Relaxed structures: ZrSe2I2

The amount of Hf in a sheet of ZrSe2I2 was varied, by putting it in place of one Zr atom in cells of 30 and 20 atoms. In each cell the atoms and the in-plane lattice relaxed.

A sheet of ZrSe2I2, relaxed in r2SCAN+SOC:
10
Lattice="-7.4007 0 0 3.7003 -6.4185 0 0 0 17.3824" pbc="T T F"
Se -7.301 0 6.548
I 1.323 -3.772 6.957
I -2.377 -2.647 6.957
Se -5.438 0 7.942
Zr -3.7 -4.667 8.691
Zr 0 -1.751 8.691
Se -1.963 0 9.44
I -1.323 -3.772 10.426
I -5.024 -2.647 10.426
Se -0.099 0 10.834

A sheet of ZrSe2I2, relaxed in HSE12s:
10
Lattice="-7.371 0 0 3.6855 -6.3935 0 0 0 17.3824" pbc="T T F"
Se -7.271 0 6.563
I 1.343 -3.741 6.969
I -2.343 -2.652 6.969
Se -5.424 0 7.949
Zr -3.686 -4.65 8.691
Zr 0 -1.743 8.691
Se -1.947 0 9.434
I -1.343 -3.741 10.414
I -5.028 -2.652 10.414
Se -0.1 0 10.819

Hf substituting for Zr in a sheet of ZrSe2I2, 16.7% Hf, relaxed in HSE06 (doubtful):
30
Lattice="-11.0661 -6.3927 0 11.0661 -6.3927 0 0 0 17.3824" pbc="T T F"
Se -10.975 -6.398 6.56
Se -3.592 -6.385 6.557
Se 3.789 -6.391 6.557
I -2.342 -10.127 6.965
I -6.034 -9.041 6.967
I 1.351 -9.047 6.962
I -6.021 -3.744 6.967
I 1.342 -3.744 6.97
I -2.355 -2.663 6.981
Se -9.121 -6.397 7.948
Se 5.642 -6.39 7.947
Se -1.737 -6.384 7.953
Zr -0.001 -11.04 8.69
Zr -3.689 -8.13 8.691
Zr 3.693 -8.139 8.686
Hf -3.689 -4.655 8.691
Zr 3.69 -4.648 8.692
Zr -0.004 -1.746 8.696
Se -5.64 -6.384 9.43
Se 1.743 -6.397 9.435
Se 9.113 -6.39 9.435
I 2.347 -10.137 10.412
I 6.044 -9.056 10.402
I -1.344 -9.041 10.415
I -1.356 -3.744 10.415
I 6.03 -3.734 10.418
I 2.338 -2.654 10.42
Se -3.786 -6.385 10.825
Se 3.598 -6.398 10.823
Se 10.966 -6.391 10.825

Hf substituting for Zr in a sheet of ZrSe2I2, 16.7% Hf, relaxed in PBEsol:
30
Lattice="-10.818 -6.3091 0 10.818 -6.3091 0 0 0 17.3824" pbc="T T F"
Se -10.718 -6.315 6.556
Se -3.502 -6.298 6.557
Se 3.718 -6.308 6.556
I -2.318 -10.021 6.973
I -5.927 -8.894 6.978
I 1.293 -8.9 6.972
I -5.913 -3.725 6.98
I 1.285 -3.725 6.981
I -2.33 -2.604 6.992
Se -8.857 -6.314 7.966
Se -1.64 -6.297 7.972
Se 5.577 -6.306 7.969
Zr -0.002 -10.898 8.689
Zr -3.606 -8.022 8.691
Zr 3.612 -8.031 8.688
Hf -3.606 -4.599 8.691
Zr 3.608 -4.589 8.693
Zr -0.006 -1.722 8.695
Se -5.572 -6.297 9.41
Se 1.645 -6.314 9.417
Se 8.847 -6.306 9.414
I 2.321 -10.034 10.402
I -1.285 -8.894 10.404
I 5.936 -8.913 10.391
I -1.299 -3.725 10.403
I 5.924 -3.712 10.409
I 2.313 -2.591 10.41
Se -3.71 -6.298 10.826
Se 3.506 -6.315 10.827
Se 10.706 -6.308 10.826

Hf substituting for Zr in a sheet of ZrSe2I2, 16.7% Hf, relaxed in r2SCAN:
30
Lattice="-11.0879 -6.4096 0 11.0879 -6.4096 0 0 0 17.3824" pbc="T T F"
Se -10.998 -6.416 6.549
Se 3.8 -6.408 6.548
Se -3.6 -6.396 6.55
I -2.373 -10.167 6.954
I 1.328 -9.056 6.952
I -6.073 -9.047 6.958
I -6.057 -3.773 6.959
I 1.317 -3.772 6.961
I -2.39 -2.66 6.976
Se -9.133 -6.415 7.939
Se -1.736 -6.395 7.948
Se 5.662 -6.407 7.94
Zr -0.002 -11.068 8.69
Zr -3.696 -8.152 8.691
Zr 3.703 -8.163 8.686
Hf -3.696 -4.67 8.691
Zr 3.698 -4.659 8.693
Zr -0.007 -1.754 8.696
Se -5.656 -6.395 9.434
Se 1.742 -6.415 9.443
Se 9.121 -6.407 9.442
I 2.379 -10.181 10.421
I 6.086 -9.07 10.407
I -1.319 -9.047 10.424
I -1.335 -3.773 10.423
I 6.069 -3.757 10.428
I 2.368 -2.646 10.43
Se -3.792 -6.396 10.832
Se 3.606 -6.416 10.833
Se 10.984 -6.408 10.835

Hf substituting for Zr in a sheet of ZrSe2I2, 16.7% Hf, relaxed in r2SCAN+SOC:
30
Lattice="-11.0898 -6.4115 0 11.0898 -6.4115 0 0 0 17.3824" pbc="T T F"
Se -11.001 -6.419 6.548
Se -3.6 -6.397 6.55
Se 3.801 -6.41 6.547
I -2.374 -10.169 6.954
I -6.074 -9.051 6.957
I 1.328 -9.059 6.952
I -6.058 -3.773 6.959
I 1.318 -3.772 6.961
I -2.39 -2.663 6.976
Se -9.135 -6.417 7.939
Se -1.735 -6.396 7.949
Se 5.664 -6.409 7.94
Zr -0.002 -11.073 8.69
Zr -3.697 -8.152 8.691
Zr 3.703 -8.165 8.686
Hf -3.697 -4.673 8.691
Zr 3.699 -4.661 8.693
Zr -0.007 -1.753 8.697
Se -5.658 -6.396 9.434
Se 1.741 -6.417 9.443
Se 9.122 -6.409 9.442
I 2.379 -10.184 10.422
I -1.319 -9.051 10.425
I 6.087 -9.074 10.406
I -1.336 -3.773 10.424
I 6.07 -3.757 10.429
I 2.369 -2.648 10.431
Se -3.793 -6.397 10.833
Se 3.607 -6.419 10.834
Se 10.985 -6.41 10.836

Hf substituting for Zr in a sheet of ZrSe2I2, 16.7% Hf, relaxed in HSE12s:
30
Lattice="-11.0405 -6.3877 0 11.0405 -6.3877 0 0 0 17.3824" pbc="T T F"
Se -10.947 -6.393 6.563
Se -3.581 -6.381 6.561
Se 3.782 -6.386 6.561
I -2.34 -10.12 6.967
I -6.023 -9.033 6.969
I 1.344 -9.039 6.965
I -6.011 -3.741 6.969
I 1.336 -3.742 6.972
I -2.352 -2.66 6.982
Se -9.098 -6.391 7.946
Se 5.63 -6.385 7.945
Se -1.732 -6.38 7.95
Zr -0.001 -11.033 8.69
Zr -3.68 -8.123 8.691
Zr 3.684 -8.131 8.687
Hf -3.68 -4.652 8.691
Zr 3.681 -4.645 8.692
Zr -0.004 -1.744 8.696
Se -5.629 -6.38 9.432
Se 1.737 -6.391 9.437
Se 9.09 -6.385 9.437
I 2.345 -10.129 10.41
I -1.337 -9.033 10.413
I 6.032 -9.048 10.4
I -1.349 -3.741 10.413
I 6.02 -3.732 10.415
I 2.336 -2.651 10.417
Se -3.779 -6.381 10.822
Se 3.587 -6.393 10.819
Se 10.938 -6.386 10.822

Hf substituting for Zr in a sheet of ZrSe2I2, 25% Hf, relaxed in HSE06:
20
Lattice="0 -12.7806 0 7.3754 0 0 0 0 17.3824" pbc="T T F"
Se 3.784 -6.383 6.557
Se 0.093 -0.004 6.558
I 5.033 -10.127 6.966
I 1.345 -9.04 6.965
I 1.353 -3.741 6.969
I 5.024 -2.663 6.978
Se 1.948 0 7.945
Se 5.639 -6.383 7.952
Zr 0 -11.035 8.691
Zr 3.688 -8.129 8.691
Hf 3.688 -4.654 8.691
Zr 0 -1.746 8.691
Se 1.737 -6.383 9.43
Se 5.428 0 9.438
I 2.342 -10.127 10.416
I 6.03 -9.04 10.417
I 6.022 -3.741 10.413
I 2.352 -2.663 10.404
Se 3.591 -6.383 10.825
Se 7.282 -0.004 10.824

Hf substituting for Zr in a sheet of ZrSe2I2, 25% Hf, relaxed in PBEsol:
20
Lattice="0 -12.6113 0 7.2119 0 0 0 0 17.3824" pbc="T T F"
Se 3.71 -6.295 6.557
Se 0.102 -0.003 6.555
I 4.894 -10.021 6.976
I 1.288 -8.891 6.975
I 1.298 -3.722 6.981
I 4.886 -2.603 6.99
Se 5.572 -6.295 7.972
Se 1.964 0 7.964
Zr 0 -10.891 8.691
Zr 3.606 -8.019 8.691
Hf 3.606 -4.596 8.691
Zr 0 -1.722 8.691
Se 1.64 -6.295 9.411
Se 5.248 0 9.419
I 2.318 -10.021 10.407
I 5.924 -8.891 10.407
I 5.914 -3.722 10.401
I 2.326 -2.603 10.392
Se 3.502 -6.295 10.826
Se 7.11 -0.003 10.827

Hf substituting for Zr in a sheet of ZrSe2I2, 25% Hf, relaxed in r2SCAN:
20
Lattice="0 -12.8115 0 7.3893 0 0 0 0 17.3824" pbc="T T F"
Se 0.093 -0.005 6.548
Se 3.791 -6.392 6.55
I 5.016 -10.166 6.957
I 1.321 -9.044 6.956
I 1.332 -3.769 6.961
I 5.005 -2.659 6.974
Se 5.655 -6.393 7.948
Se 1.959 -0.001 7.936
Zr 0 -11.061 8.691
Zr 3.695 -8.149 8.691
Hf 3.695 -4.667 8.691
Zr 0 -1.755 8.691
Se 1.735 -6.393 9.435
Se 5.43 -0.001 9.446
I 2.374 -10.166 10.426
I 6.069 -9.044 10.427
I 6.057 -3.769 10.421
I 2.385 -2.659 10.409
Se 3.599 -6.392 10.832
Se 7.296 -0.005 10.835

Hf substituting for Zr in a sheet of ZrSe2I2, 25% Hf, relaxed in r2SCAN+SOC:
20
Lattice="0 -12.8148 0 7.3905 0 0 0 0 17.3824" pbc="T T F"
Se 3.791 -6.393 6.55
Se 0.093 -0.005 6.547
I 5.016 -10.168 6.956
I 1.321 -9.047 6.955
I 1.332 -3.77 6.96
I 5.005 -2.662 6.974
Se 5.656 -6.394 7.948
Se 1.96 -0.001 7.936
Zr 0 -11.065 8.691
Zr 3.695 -8.149 8.691
Hf 3.695 -4.67 8.691
Zr 0 -1.754 8.691
Se 1.734 -6.394 9.434
Se 5.431 -0.001 9.446
I 2.374 -10.168 10.426
I 6.07 -9.047 10.428
I 6.058 -3.77 10.422
I 2.386 -2.662 10.409
Se 3.599 -6.393 10.833
Se 7.297 -0.005 10.835

Hf substituting for Zr in a sheet of ZrSe2I2, 25% Hf, relaxed in HSE12s:
20
Lattice="0 -12.7707 0 7.3631 0 0 0 0 17.3824" pbc="T T F"
Se 3.78 -6.379 6.561
Se 0.095 -0.003 6.562
I 5.023 -10.119 6.969
I 1.341 -9.033 6.967
I 1.348 -3.738 6.971
I 5.013 -2.661 6.98
Se 1.945 0 7.943
Se 5.63 -6.378 7.95
Zr 0 -11.028 8.691
Zr 3.682 -8.121 8.691
Hf 3.682 -4.651 8.691
Zr 0 -1.743 8.691
Se 1.733 -6.378 9.432
Se 5.418 0 9.439
I 2.34 -10.119 10.414
I 6.022 -9.033 10.415
I 6.015 -3.738 10.411
I 2.35 -2.661 10.402
Se 3.584 -6.379 10.821
Se 7.268 -0.003 10.82
